Relaxed point defects in SiAsS (P-1)

Each is one defect in a periodic cell, named by the atoms that it adds and removes. Nearby atoms may have rearranged, and its site needn't be the most stable one. Unless it was free, the lattice is the bulk crystal's, which may come from another functional.

One Si vacancy (As16S16Si15, charge +2, atomic moments summing to 1.1 μB), loosely relaxed in r2SCAN+rVV10:
47
Lattice="8.7961 5.8538 0.0882 -1.1392 9.2171 -5.5134 2.303 4.9551 10.851" pbc="T T T"
S 7.739 13.305 -4.257
As 0.908 10.651 -3.749
Si 0.537 8.381 -3.299
Si 3.902 12.027 -2.768
Si 8.166 11.899 -2.652
Si 3.749 9.04 -2.58
As 2.253 10.672 -1.665
As 6.608 10.432 -1.621
As 2.132 4.528 -1.495
S 0.247 7.506 -1.384
S 4.869 13.371 -1.396
S 4.502 7.571 -1.204
S 4.098 9.964 1.314
S 8.466 15.824 1.299
S 4.25 4.237 1.351
S 8.42 9.88 1.498
As 2.054 12.903 1.569
As 6.486 12.892 1.699
As 2.032 6.942 1.785
As 6.611 7.131 1.764
Si 4.964 14.493 2.634
Si 5.001 8.598 2.71
Si 4.932 11.365 2.699
Si 9.337 14.478 2.724
Si 9.293 17.248 2.687
Si 5.124 5.584 2.784
Si 9.312 11.233 2.903
As 8.804 8.239 3.022
As 3.42 12.957 3.61
As 3.494 7.053 3.744
As 7.814 12.926 3.732
S 1.384 10.023 4.009
S 5.77 10.017 4.136
S 5.803 15.847 4.07
S 1.258 4.013 4.238
S 5.238 6.678 6.781
S 9.596 12.485 6.81
S 4.952 12.568 6.921
As 7.635 15.327 7.088
As 3.243 9.463 7.177
As 7.466 9.644 7.194
Si 6.02 8.054 8.246
Si 10.45 11.063 8.18
Si 10.458 13.829 8.244
Si 5.914 11.056 8.355
As 8.902 9.582 9.222
S 2.497 6.563 9.537

One Si vacancy (As16S16Si15, charge -2), loosely relaxed in r2SCAN+rVV10:
47
Lattice="8.7961 5.8538 0.0882 -1.1392 9.2171 -5.5134 2.303 4.9551 10.851" pbc="T T T"
S 7.311 13.248 -4.001
As 5.31 10.421 -3.637
As 0.47 10.719 -3.595
Si 3.671 8.966 -2.701
Si 3.786 12.021 -2.736
Si 8.22 14.656 -2.665
Si 8.183 11.888 -2.573
As 2.143 10.58 -1.764
As 2.277 4.598 -1.634
As 6.649 10.411 -1.499
S 0.301 7.457 -1.334
S 4.563 7.558 -1.312
S 4.683 13.368 -1.312
S 8.424 10.216 1.199
S 4.306 4.251 1.322
S 4.168 10.005 1.3
S 8.533 15.794 1.314
As 2.145 12.896 1.511
As 2.131 6.993 1.654
As 6.582 12.902 1.651
As 6.671 7.154 1.765
Si 0.6 8.516 2.634
Si 0.606 11.371 2.566
Si 5.035 14.436 2.639
Si 0.606 5.344 2.658
Si 5.04 8.62 2.715
Si 5.021 11.424 2.67
Si 5.119 5.621 2.786
As 8.345 7.411 3.582
As 3.448 12.942 3.642
As 3.492 7.098 3.703
As 7.872 12.876 3.75
S 1.451 9.996 3.985
S 5.811 10.057 4.127
S 5.831 15.865 4.061
S 1.563 4.311 4.17
S 5.309 6.65 6.762
S 5.187 12.475 6.752
S 9.658 12.521 6.818
As 3.221 9.496 7.145
As 7.639 9.569 7.114
Si 1.755 5.212 8.033
Si 6.079 11.086 8.141
Si 6.12 8.05 8.18
Si 10.479 13.858 8.29
As 9.016 9.568 9.173
S 2.59 6.556 9.501

One Si vacancy (As16S16Si15, charge -4), relaxed in r2SCAN+rVV10:
47
Lattice="8.7961 5.8538 0.0882 -1.1392 9.2171 -5.5134 2.303 4.9551 10.851" pbc="T T T"
S 7.408 13.372 -4.091
As 1.064 10.285 -3.947
As 5.209 10.391 -3.761
Si 3.703 11.976 -2.8
Si 3.616 8.981 -2.655
Si 8.228 14.921 -2.706
Si 8.166 12.032 -2.618
As 2.087 10.59 -1.753
As 6.59 10.488 -1.655
As 2.285 4.604 -1.552
S 4.737 13.347 -1.485
S 4.696 7.529 -1.321
S 0.219 7.564 -1.342
S 8.394 10.274 1.209
S 4.141 4.196 1.296
S 4.164 10.012 1.324
S 8.598 15.82 1.325
As 2.196 12.927 1.545
As 6.574 12.912 1.635
As 2.14 6.981 1.694
As 6.694 7.169 1.75
Si 0.627 8.523 2.643
Si 0.667 11.384 2.588
Si 0.594 5.323 2.688
Si 5.127 5.613 2.664
Si 5.061 8.594 2.712
Si 5.03 11.427 2.688
Si 5.049 14.455 2.66
As 3.535 7.068 3.729
As 7.863 12.904 3.736
As 3.481 12.959 3.694
As 7.787 6.973 3.928
S 1.493 9.992 4.003
S 5.905 15.885 4.036
S 5.834 10.051 4.119
S 1.496 4.318 4.235
S 9.723 12.534 6.779
S 5.218 6.668 6.859
S 5.119 12.425 6.887
As 7.642 9.545 7.134
As 3.236 9.563 7.217
Si 1.77 5.243 8.041
Si 6.103 8.069 8.225
Si 6.128 11.057 8.218
Si 10.458 13.912 8.27
As 9.055 9.562 9.172
S 2.514 6.609 9.531

One Si vacancy (As16S16Si15, charge +1, atomic moments summing to 0.5 μB), loosely relaxed in r2SCAN+rVV10:
47
Lattice="8.7961 5.8538 0.0882 -1.1392 9.2171 -5.5134 2.303 4.9551 10.851" pbc="T T T"
S 7.723 13.31 -4.247
As 0.889 10.666 -3.723
Si 0.528 8.386 -3.3
Si 3.89 12.039 -2.758
Si 8.18 11.889 -2.669
Si 3.748 9.04 -2.608
As 2.258 10.655 -1.657
As 6.618 10.426 -1.638
As 2.159 4.516 -1.542
S 0.276 7.481 -1.396
S 4.846 13.381 -1.385
S 4.528 7.564 -1.261
S 4.09 9.967 1.339
S 8.474 15.79 1.317
S 4.215 4.245 1.377
S 8.415 9.914 1.538
As 2.076 12.885 1.564
As 2.051 6.959 1.743
As 6.531 12.867 1.673
As 6.58 7.147 1.808
Si 4.99 14.441 2.614
Si 4.949 11.395 2.702
Si 9.308 17.226 2.682
Si 5.072 5.611 2.816
Si 4.952 8.594 2.757
Si 9.315 14.413 2.762
Si 9.308 11.323 2.922
As 8.804 8.298 3.078
As 3.422 12.965 3.639
As 3.438 7.057 3.799
As 7.762 12.927 3.826
S 1.368 10.007 4.022
S 5.808 15.84 4.045
S 1.276 4.062 4.242
S 5.744 10.028 4.16
S 5.276 6.644 6.747
S 9.602 12.472 6.802
S 4.945 12.58 6.892
As 3.248 9.455 7.14
As 7.628 15.351 7.078
As 7.494 9.631 7.151
Si 6.046 8.032 8.202
Si 10.467 11.047 8.166
Si 10.466 13.826 8.221
Si 5.935 11.048 8.302
As 8.907 9.575 9.204
S 2.507 6.568 9.517

One Si vacancy (As16S16Si15, charge -1, atomic moments summing to 0.6 μB), loosely relaxed in r2SCAN+rVV10:
47
Lattice="8.7961 5.8538 0.0882 -1.1392 9.2171 -5.5134 2.303 4.9551 10.851" pbc="T T T"
S 7.307 13.253 -4.001
As 5.308 10.414 -3.633
As 0.476 10.702 -3.595
Si 3.662 8.964 -2.69
Si 3.78 12.012 -2.733
Si 8.225 14.644 -2.662
Si 8.182 11.883 -2.585
As 2.137 10.577 -1.756
As 2.254 4.593 -1.635
As 6.645 10.408 -1.514
S 0.297 7.444 -1.331
S 4.519 7.558 -1.274
S 4.668 13.364 -1.305
S 8.432 10.149 1.211
S 4.305 4.24 1.317
S 4.181 10.019 1.276
S 8.521 15.837 1.307
As 2.131 12.915 1.516
As 2.103 7.002 1.669
As 6.575 12.921 1.666
As 6.671 7.138 1.77
Si 0.644 5.228 2.638
Si 0.62 8.601 2.609
Si 0.593 11.412 2.577
Si 5.052 8.633 2.687
Si 5.012 11.422 2.673
Si 5.026 14.457 2.654
Si 5.118 5.601 2.78
As 8.347 7.399 3.581
As 3.447 12.947 3.634
As 3.494 7.108 3.672
As 7.961 12.866 3.679
S 1.465 10.026 3.981
S 5.809 10.051 4.12
S 5.826 15.865 4.082
S 1.648 4.301 4.152
S 5.196 12.478 6.748
S 5.319 6.652 6.765
S 9.633 12.512 6.829
As 3.221 9.49 7.13
As 7.629 9.58 7.142
Si 1.74 5.22 8.056
Si 6.115 8.053 8.194
Si 6.059 11.09 8.158
Si 10.478 13.855 8.28
As 9.001 9.582 9.205
S 2.592 6.566 9.505

One Si vacancy (As16S16Si15, charge -3, atomic moments summing to 0.5 μB), relaxed in r2SCAN+rVV10:
47
Lattice="8.7961 5.8538 0.0882 -1.1392 9.2171 -5.5134 2.303 4.9551 10.851" pbc="T T T"
S 7.389 13.345 -4.059
As 0.977 10.408 -3.862
As 5.303 10.422 -3.718
Si -0.528 8.988 -2.812
Si 3.725 8.965 -2.654
Si 3.777 11.984 -2.745
Si 8.181 12.001 -2.59
As 2.175 10.543 -1.735
As 2.304 4.616 -1.582
As 6.626 10.479 -1.578
S 4.716 13.379 -1.39
S 4.711 7.522 -1.324
S 0.23 7.561 -1.328
S 8.373 10.25 1.199
S 4.173 4.182 1.34
S 4.127 10.014 1.314
S 8.555 15.811 1.313
As 2.17 12.921 1.539
As 6.569 12.889 1.643
As 2.113 6.973 1.673
As 6.589 7.123 1.729
Si 0.596 8.517 2.631
Si 0.632 11.378 2.57
Si 5.042 5.599 2.733
Si 4.988 8.592 2.708
Si 5.008 11.417 2.682
Si 5.042 14.44 2.655
Si 9.371 11.17 2.763
As 3.454 7.076 3.737
As 7.99 7.215 3.716
As 7.854 12.888 3.744
As 3.46 12.952 3.682
S 1.459 9.99 3.987
S 5.883 15.878 4.039
S 5.793 10.029 4.115
S 1.504 4.317 4.214
S 5.253 6.656 6.818
S 5.179 12.465 6.845
S 9.712 12.548 6.806
As 7.647 9.546 7.103
As 3.239 9.555 7.205
Si 1.763 5.239 8.047
Si 6.117 8.059 8.199
Si 6.134 11.069 8.177
Si 10.479 13.901 8.298
As 9.029 9.564 9.162
S 2.543 6.59 9.539

One As vacancy (As15S16Si16, charge +1), relaxed in r2SCAN+rVV10:
47
Lattice="8.7961 5.8538 0.0882 -1.1392 9.2171 -5.5134 2.303 4.9551 10.851" pbc="T T T"
S 7.827 13.705 -4.068
Si 3.569 8.933 -2.958
Si 3.553 11.998 -2.98
Si -0.486 6.145 -2.909
Si -0.243 8.928 -2.458
As 1.753 10.445 -2.165
As 6.617 10.565 -1.862
S 4.381 7.707 -1.407
S 4.361 13.14 -1.359
S 0.343 7.28 -1.25
S 4.058 4.38 1.284
S 4.201 9.936 1.353
S 8.515 15.867 1.41
S 8.924 9.779 1.502
As 2.106 12.905 1.621
As 6.557 12.887 1.631
As 2.187 7.15 1.712
As 6.631 7.005 1.923
Si 5.014 14.426 2.63
Si 0.711 5.564 2.715
Si 5.015 11.402 2.7
Si 5.061 8.606 2.813
Si 9.381 14.472 2.801
Si 9.353 17.295 2.792
Si 4.936 5.572 2.877
Si 0.865 2.768 3.043
As 3.465 12.946 3.684
As 7.855 12.881 3.746
As 3.451 7.168 3.847
As 8.051 7.075 3.977
S 5.81 15.845 4.048
S 1.391 10.041 4.121
S 5.933 10.063 4.128
S 1.551 4.335 4.295
S 5.174 12.371 6.579
S 5.343 6.611 6.716
S 9.59 12.459 6.786
As 3.297 9.499 6.973
As 7.453 15.432 6.977
As 7.668 9.599 7.172
Si 6.135 8.028 8.137
Si 6.038 11.089 8.105
Si 10.479 13.913 8.093
Si 10.505 11.107 8.205
As 4.546 9.519 9.116
As 8.96 9.637 9.294
S 2.543 6.718 9.455

One As vacancy (As15S16Si16, charge -1), relaxed in r2SCAN+rVV10:
47
Lattice="8.7961 5.8538 0.0882 -1.1392 9.2171 -5.5134 2.303 4.9551 10.851" pbc="T T T"
S 7.608 13.517 -4.038
As 5.144 10.452 -3.788
Si 3.516 12.01 -2.958
Si 3.515 8.916 -2.903
As 1.639 10.459 -2.763
Si 8.204 11.95 -2.715
Si -0.24 8.898 -2.579
As 6.562 10.495 -1.761
S 4.467 7.608 -1.415
S 4.464 13.251 -1.416
S 0.297 7.277 -1.246
S 4.11 4.414 1.224
S 4.183 9.992 1.319
S 8.535 15.883 1.368
S 8.734 9.955 1.476
As 2.114 12.917 1.613
As 6.552 12.907 1.64
As 2.149 7.149 1.691
As 6.649 7.06 1.824
Si 5.006 14.435 2.631
Si 0.641 5.605 2.728
Si 5.075 8.619 2.729
Si 5.009 11.417 2.699
Si 5.006 5.6 2.774
Si 9.38 14.488 2.778
Si 9.365 17.293 2.769
Si 0.898 2.795 2.872
As 3.46 12.955 3.695
As 8.073 7.102 3.848
As 3.493 7.171 3.768
As 7.829 12.961 3.768
S 5.833 15.844 4.034
S 1.411 10.048 4.093
S 5.905 10.054 4.101
S 1.525 4.361 4.227
S 5.186 12.302 6.6
S 5.302 6.609 6.733
S 9.604 12.458 6.813
As 3.226 9.483 7.054
As 7.677 9.55 7.149
Si 6.127 8.022 8.138
Si 6.071 11.055 8.098
Si 10.501 11.093 8.212
Si 10.437 13.892 8.184
As 4.564 9.509 9.135
As 8.958 9.604 9.273
S 2.531 6.663 9.505

One As vacancy (As15S16Si16, charge -3), relaxed in r2SCAN+rVV10:
47
Lattice="8.7961 5.8538 0.0882 -1.1392 9.2171 -5.5134 2.303 4.9551 10.851" pbc="T T T"
S 7.255 13.256 -4.114
As 5.237 10.431 -3.632
Si -0.138 9.041 -3.184
Si 3.647 11.938 -2.682
Si 8.146 12.013 -2.676
Si 3.614 9.006 -2.641
As 2.077 10.498 -1.771
As 2.219 4.625 -1.673
As 6.647 10.472 -1.583
S 0.322 7.493 -1.466
S 4.536 7.554 -1.273
S 4.579 13.352 -1.31
S 4.186 10.006 1.345
S 8.456 10.153 1.311
S 4.167 4.209 1.361
S 8.493 15.877 1.39
As 2.117 7.094 1.638
As 2.104 12.907 1.63
As 6.545 12.938 1.689
As 6.645 7.07 1.78
Si 1.053 2.608 2.317
Si 0.596 8.599 2.657
Si 5.088 8.596 2.727
Si 5.019 11.411 2.73
Si 9.366 11.378 2.739
Si 4.999 14.452 2.693
Si 5.063 5.574 2.758
Si 9.357 17.267 2.784
As 3.483 7.119 3.705
As 8.199 7.103 3.685
As 3.45 12.938 3.724
As 7.857 12.962 3.789
S 1.487 4.212 4.003
S 1.44 10.008 4.061
S 5.887 10.037 4.131
S 5.776 15.876 4.114
S 5.284 6.634 6.804
S 5.234 12.473 6.751
S 9.608 12.477 6.886
As 3.199 9.523 7.091
As 7.639 9.569 7.2
Si 6.076 8.061 8.213
Si 6.066 11.108 8.166
Si 10.513 11.088 8.253
Si 10.474 13.907 8.264
As 8.967 9.591 9.307
S 2.581 6.636 9.544

One As vacancy (As15S16Si16, charge -2, atomic moments summing to 0.5 μB), loosely relaxed in r2SCAN+rVV10:
47
Lattice="8.7961 5.8538 0.0882 -1.1392 9.2171 -5.5134 2.303 4.9551 10.851" pbc="T T T"
S 7.2 13.237 -4.136
As 5.253 10.453 -3.621
Si -0.289 9.004 -3.26
Si 3.592 9.031 -2.686
Si 3.692 11.997 -2.706
Si 8.162 11.994 -2.719
As 2.08 10.598 -1.802
S 0.356 7.54 -1.584
As 6.686 10.469 -1.577
S 4.474 7.586 -1.293
S 4.622 13.391 -1.328
S 4.164 4.256 1.357
S 8.766 9.89 1.405
S 4.139 10.004 1.358
S 8.503 15.857 1.377
As 2.106 12.894 1.623
As 2.147 7.076 1.668
As 6.521 12.924 1.662
As 6.638 7.115 1.776
Si 0.644 5.493 2.688
Si 0.592 8.582 2.653
Si 5.069 8.622 2.74
Si 4.985 11.424 2.724
Si 4.983 14.451 2.682
Si 1.002 2.581 2.77
Si 5.061 5.612 2.76
Si 9.349 17.26 2.773
As 3.493 7.137 3.747
As 3.431 12.949 3.728
As 7.858 12.901 3.744
As 8.089 6.997 3.773
S 1.406 9.994 4.065
S 5.907 10.062 4.11
S 5.77 15.874 4.096
S 1.484 4.247 4.194
S 5.26 12.514 6.689
S 5.29 6.63 6.782
S 9.591 12.477 6.876
As 3.2 9.517 7.023
As 7.635 9.582 7.182
Si 6.055 11.134 8.124
Si 6.077 8.063 8.187
Si 10.513 11.085 8.23
Si 10.491 13.903 8.231
As 4.511 9.6 9.118
As 8.961 9.596 9.287
S 2.607 6.635 9.503

One interstitial Si atom (As16S16Si17, charge +2), relaxed in r2SCAN+rVV10:
49
Lattice="8.7961 5.8538 0.0882 -1.1392 9.2171 -5.5134 2.303 4.9551 10.851" pbc="T T T"
S 7.297 13.422 -4.051
As 0.982 10.316 -3.59
Si 3.859 8.953 -2.665
Si 3.818 11.947 -2.687
Si 8.166 11.983 -2.706
Si 8.106 14.73 -2.566
As 6.651 10.483 -1.637
As 2.344 10.439 -1.543
S 4.671 13.406 -1.359
S 0.237 7.465 -1.342
S 4.745 7.518 -1.319
Si 2.076 3.075 0.096
S 8.859 9.909 1.276
S 4.086 10.02 1.344
S 4.053 4.144 1.417
S 8.485 15.861 1.362
As 2.136 12.896 1.586
As 2.196 7.122 1.651
As 6.475 7.082 1.704
As 6.502 12.94 1.652
Si 0.582 8.605 2.643
Si 0.701 5.588 2.684
Si 4.967 8.635 2.731
Si 4.969 11.436 2.709
Si 4.939 14.451 2.669
Si 9.382 17.258 2.74
Si 4.926 5.626 2.821
Si 9.381 8.551 2.949
As 3.408 12.95 3.723
As 7.858 12.898 3.731
As 3.412 7.164 3.824
As 7.726 7.113 3.869
S 1.429 9.999 4.046
S 5.906 10.041 4.066
S 5.681 15.93 4.091
S 1.407 4.182 4.162
S 5.308 6.614 6.706
S 5.305 12.554 6.742
S 9.641 12.471 6.815
As 3.181 9.585 6.946
As 7.758 9.57 7.101
As 7.65 15.415 7.09
Si 6.169 8.05 8.032
Si 6.256 11.161 8.049
Si 1.731 5.201 8.088
Si 10.474 13.932 8.151
As 4.617 9.643 8.929
As 8.991 9.578 9.274
S 2.588 6.696 9.472

One interstitial Si atom (As16S16Si17, charge +4), loosely relaxed in r2SCAN+rVV10:
49
Lattice="8.7961 5.8538 0.0882 -1.1392 9.2171 -5.5134 2.303 4.9551 10.851" pbc="T T T"
S 7.372 13.376 -4.089
As 1.076 10.369 -3.808
Si 3.808 8.943 -2.696
Si 8.223 14.779 -2.713
Si 3.804 11.876 -2.611
Si 8.123 12.024 -2.602
As 2.252 10.407 -1.594
As 6.566 10.502 -1.614
S 4.67 13.433 -1.432
S 0.203 7.568 -1.316
S 4.716 7.552 -1.304
Si 2.154 5.038 0.522
S 4.076 4.155 1.262
S 4.04 10.004 1.296
S 8.951 10.099 1.252
S 8.428 15.888 1.319
As 6.567 7.095 1.556
As 2.153 12.934 1.588
As 6.47 12.864 1.646
As 2.028 7.087 1.799
Si 5.028 8.623 2.601
Si 0.61 11.432 2.605
Si 0.737 2.674 2.734
Si 5.047 5.627 2.666
Si 4.906 11.389 2.7
Si 4.926 14.385 2.68
Si 9.03 14.577 2.841
Si 9.334 11.452 3.031
As 3.521 7.108 3.717
As 7.814 7.158 3.719
As 3.39 12.912 3.756
As 7.656 12.906 3.847
S 1.372 9.956 4.021
S 5.9 9.986 4.015
S 5.876 15.778 4.061
S 1.447 4.119 4.179
S 5.278 12.496 6.746
S 5.289 6.606 6.779
S 9.655 12.498 6.833
As 7.733 9.534 7.096
As 7.622 15.42 7.075
As 3.164 9.566 7.187
Si 1.742 5.237 8.131
Si 6.295 7.915 8.108
Si 6.286 11.165 8.062
Si 10.428 13.877 8.287
As 4.757 9.591 8.996
As 8.999 9.562 9.246
S 2.554 6.643 9.556

One interstitial Si atom (As16S16Si17, charge -2), loosely relaxed in r2SCAN+rVV10:
49
Lattice="8.7961 5.8538 0.0882 -1.1392 9.2171 -5.5134 2.303 4.9551 10.851" pbc="T T T"
S 7.42 13.369 -4.124
As 0.83 10.527 -3.719
Si 3.904 11.927 -2.9
Si -0.57 6.14 -2.781
Si 3.887 8.876 -2.85
Si 8.133 14.8 -2.678
As 2.406 10.426 -1.807
As 6.685 10.459 -1.696
As 2.173 4.711 -1.553
S 4.871 13.362 -1.618
S 4.762 7.543 -1.379
S 0.208 7.555 -1.359
S 8.697 15.93 1.148
S 4.128 4.108 1.247
S 4.11 10.089 1.266
As 2.384 13.015 1.349
As 6.495 7.068 1.54
S 8.403 10.023 1.497
As 2.037 6.947 1.697
As 6.239 13.049 1.676
Si 0.865 11.466 2.436
Si 0.566 8.634 2.512
Si 4.991 5.557 2.609
Si 4.978 8.629 2.579
Si 4.826 11.47 2.791
Si 9.189 11.459 2.939
Si 4.694 14.416 2.851
Si 9.185 8.633 2.996
As 7.688 13.178 3.645
As 7.601 6.991 3.747
As 3.518 7.103 3.689
S 1.516 9.997 3.884
As 3.334 12.868 4.01
S 5.779 9.989 4.057
S 5.638 15.8 4.25
S 2.908 4.168 4.619
Si 9.567 10.071 4.777
S 5.327 12.343 6.715
S 9.759 12.55 6.703
S 5.115 6.696 6.97
As 7.762 15.337 6.977
As 3.31 9.596 7.101
As 7.569 9.381 7.233
Si 1.877 5.233 7.913
Si 1.763 8.06 8.081
Si 6.14 11.018 8.209
Si 5.994 8.034 8.41
As 9.198 9.546 9.065
S 2.566 6.617 9.445

One interstitial Si atom (As16S16Si17, charge -4), relaxed in r2SCAN+rVV10:
49
Lattice="8.7961 5.8538 0.0882 -1.1392 9.2171 -5.5134 2.303 4.9551 10.851" pbc="T T T"
As 0.701 10.369 -4.141
S 7.249 13.355 -4.102
Si -0.486 6.063 -2.978
Si 8.186 14.82 -2.814
Si 3.784 9.064 -2.496
Si 4.098 11.836 -2.488
As 6.911 10.36 -1.741
S 0.222 7.493 -1.503
As 2.202 4.6 -1.351
As 2.59 10.655 -1.361
S 4.97 13.44 -1.315
S 4.607 7.513 -1.211
Si 2.628 4.26 0.952
S 4.837 4.087 1.274
S 8.576 15.769 1.344
As 2.197 6.65 1.531
S 3.948 9.937 1.483
S 8.286 10.077 1.497
As 2.094 12.93 1.522
As 6.577 7.235 1.733
As 6.448 12.909 1.74
Si 0.692 2.739 2.51
Si 9.237 17.346 2.597
Si 4.917 14.464 2.685
Si 5.274 5.585 2.775
Si 4.901 8.554 2.797
Si 4.876 11.41 2.768
Si 0.815 8.702 2.863
Si 9.24 11.437 2.868
As 3.451 6.845 3.663
As 3.333 12.988 3.705
As 7.908 7.192 3.809
As 7.789 13.05 3.826
S 1.299 4.124 4.117
S 5.756 10.014 4.147
S 5.783 15.885 4.053
S 1.172 10.451 4.178
As 3.171 9.603 6.562
S 9.66 12.517 6.596
S 5.209 6.672 6.821
S 5.14 12.618 6.946
As 7.334 9.64 7.127
As 7.725 15.268 7.16
Si 1.904 8.109 7.784
Si 10.474 11.143 8.007
Si 5.927 8.103 8.279
Si 5.877 11.126 8.3
As 8.877 9.704 9.035
S 2.614 6.667 9.249

One interstitial Si atom (As16S16Si17, charge +3, atomic moments summing to 0.6 μB), loosely relaxed in r2SCAN+rVV10:
49
Lattice="8.7961 5.8538 0.0882 -1.1392 9.2171 -5.5134 2.303 4.9551 10.851" pbc="T T T"
S 7.297 13.394 -4.066
As 0.904 10.396 -3.57
Si 3.853 8.948 -2.676
Si 3.838 11.974 -2.732
Si 8.184 11.982 -2.698
Si 8.057 14.708 -2.579
As 2.339 10.473 -1.612
As 6.655 10.492 -1.635
S 0.248 7.494 -1.359
S 4.647 13.416 -1.374
S 4.745 7.538 -1.312
Si 2.069 3.088 0.133
S 8.862 9.918 1.27
S 4.095 10.029 1.325
S 8.498 15.869 1.344
S 4.057 4.149 1.367
As 2.195 7.133 1.631
As 2.153 12.885 1.596
As 6.506 12.936 1.643
As 6.459 7.075 1.702
Si 0.596 11.395 2.648
Si 0.705 5.614 2.68
Si 4.954 8.642 2.722
Si 4.977 11.432 2.704
Si 4.942 14.43 2.675
Si 9.371 14.46 2.721
Si 4.893 5.638 2.813
Si 9.32 8.598 2.987
As 3.415 12.934 3.736
As 7.851 12.901 3.726
As 3.394 7.179 3.816
As 7.695 7.103 3.872
S 1.416 9.988 4.052
S 5.903 10.03 4.064
S 5.69 15.909 4.101
S 1.391 4.208 4.176
S 5.323 6.593 6.701
S 5.29 12.539 6.752
S 9.671 12.467 6.833
As 3.2 9.552 7.013
As 7.769 9.574 7.098
As 7.664 15.405 7.095
Si 6.217 8.006 8.017
Si 1.761 5.194 8.1
Si 6.282 11.177 8.056
Si 10.472 13.905 8.198
As 4.685 9.576 8.93
As 9 9.58 9.264
S 2.581 6.684 9.529

One interstitial Si atom (As16S16Si17, charge +1, atomic moments summing to 0.4 μB), loosely relaxed in r2SCAN+rVV10:
49
Lattice="8.7961 5.8538 0.0882 -1.1392 9.2171 -5.5134 2.303 4.9551 10.851" pbc="T T T"
S 7.313 13.43 -4.019
As 0.981 10.392 -3.689
As 5.399 10.465 -3.73
Si 3.855 8.978 -2.685
Si 3.909 12.005 -2.675
Si 8.188 11.967 -2.703
Si 8.185 14.758 -2.571
As 6.715 10.424 -1.625
As 2.357 10.503 -1.608
S 0.291 7.455 -1.356
S 4.718 7.522 -1.338
S 4.746 13.386 -1.248
Si 1.712 3.341 0.113
S 4.14 9.979 1.33
S 8.521 15.799 1.308
S 4.306 4.221 1.421
S 8.626 9.98 1.423
As 2.117 12.85 1.523
As 2.188 7.053 1.688
As 6.514 12.936 1.677
As 6.587 7.104 1.791
Si 0.601 8.589 2.645
Si 4.964 11.425 2.7
Si 4.927 14.44 2.659
Si 9.361 17.236 2.675
Si 0.645 5.613 2.783
Si 5.014 8.625 2.754
Si 5.075 5.598 2.867
Si 9.401 8.572 2.976
As 3.383 12.931 3.675
As 3.483 7.123 3.818
As 7.831 12.97 3.792
As 7.805 7.114 3.955
S 1.428 10.021 4.015
S 5.876 10.064 4.104
S 5.717 15.894 4.06
S 1.46 4.195 4.184
S 5.232 6.601 6.733
S 9.627 12.474 6.731
S 5.277 12.578 6.733
As 3.165 9.564 6.906
As 7.629 9.531 7.065
Si 6.083 8.02 8.084
Si 10.471 11.011 8.07
Si 6.189 11.164 8.05
Si 10.509 13.857 8.128
As 4.541 9.642 8.958
As 8.941 9.542 9.171
S 2.583 6.566 9.394

One interstitial Si atom (As16S16Si17, charge -1, atomic moments summing to 0.5 μB), loosely relaxed in r2SCAN+rVV10:
49
Lattice="8.7961 5.8538 0.0882 -1.1392 9.2171 -5.5134 2.303 4.9551 10.851" pbc="T T T"
S 7.403 13.34 -4.161
As 0.853 10.472 -3.75
Si 3.865 8.898 -2.853
Si 3.854 11.923 -2.875
Si 8.21 11.973 -2.719
Si 8.14 14.756 -2.718
As 2.365 10.401 -1.784
As 2.278 4.681 -1.653
As 6.652 10.466 -1.713
S 4.817 13.355 -1.588
S 0.217 7.524 -1.394
S 4.758 7.55 -1.41
S 8.654 15.959 1.207
S 4.029 4.097 1.3
S 4.087 10.1 1.325
As 6.43 7.031 1.547
S 8.418 10.017 1.453
As 6.326 13.013 1.624
As 2.049 7.025 1.657
As 2.335 12.976 1.709
Si 0.561 8.654 2.548
Si 4.922 5.539 2.638
Si 4.955 8.614 2.614
Si 0.72 11.442 2.575
Si 4.915 11.463 2.797
Si 9.191 11.513 2.837
Si 4.849 14.458 2.793
Si 9.152 8.545 2.894
As 7.603 6.941 3.718
As 3.456 7.108 3.711
As 7.696 13.161 3.654
S 1.456 9.997 3.978
As 3.487 12.948 4.034
S 5.831 9.967 4.062
S 5.817 15.899 4.094
Si 9.64 10.05 4.551
S 2.87 4.112 4.773
S 5.304 12.389 6.683
S 9.764 12.493 6.778
S 5.144 6.658 6.897
As 7.722 15.36 6.97
As 7.663 9.496 7.121
As 3.29 9.567 7.078
Si 1.832 5.258 8.104
Si 1.748 8.059 8.107
Si 6.172 11.063 8.124
Si 6.083 8.054 8.224
As 9.066 9.569 9.154
S 2.567 6.681 9.539

One interstitial As atom (As17S16Si16, charge +1), relaxed in r2SCAN+rVV10:
49
Lattice="8.7961 5.8538 0.0882 -1.1392 9.2171 -5.5134 2.303 4.9551 10.851" pbc="T T T"
S 7.367 13.275 -4.212
As 0.886 10.338 -3.948
As 5.304 10.445 -3.736
Si 3.761 12.064 -2.861
Si -0.565 6.084 -2.849
Si 8.145 14.69 -2.807
Si 3.818 8.892 -2.709
As 2.215 10.556 -1.869
As 2.255 4.601 -1.684
As 6.667 10.521 -1.652
S 0.233 7.515 -1.455
S 4.591 13.475 -1.496
S 4.624 7.527 -1.299
S 4.214 10.163 1.136
S 3.98 4.177 1.256
As 6.492 6.997 1.432
S 8.388 15.875 1.539
As 2.081 7.276 1.567
S 8.743 10.05 1.568
As 2.077 12.909 1.722
As 6.655 12.985 1.701
Si 5.098 8.69 2.427
Si 4.892 5.637 2.565
Si 5.082 11.454 2.624
Si 5.043 14.454 2.686
Si 0.742 5.708 2.759
Si 9.254 8.374 2.772
Si 9.349 14.491 2.864
Si 9.328 17.284 2.877
As 7.62 6.917 3.625
As 3.548 7.341 3.566
As 3.54 12.915 3.718
S 5.961 9.985 3.92
As 7.864 12.929 3.878
S 1.445 10.037 4.142
S 5.799 15.875 4.119
S 2.04 4.963 4.324
As 1.434 2.922 4.821
S 5.312 6.61 6.785
S 5.227 12.488 6.758
S 9.585 12.502 6.912
As 3.28 9.494 7.034
As 7.662 9.554 7.175
Si 6.08 11.074 8.146
Si 6.112 8.017 8.191
Si 10.507 13.917 8.229
Si 10.486 11.125 8.294
As 8.913 9.636 9.315
S 2.606 6.689 9.536
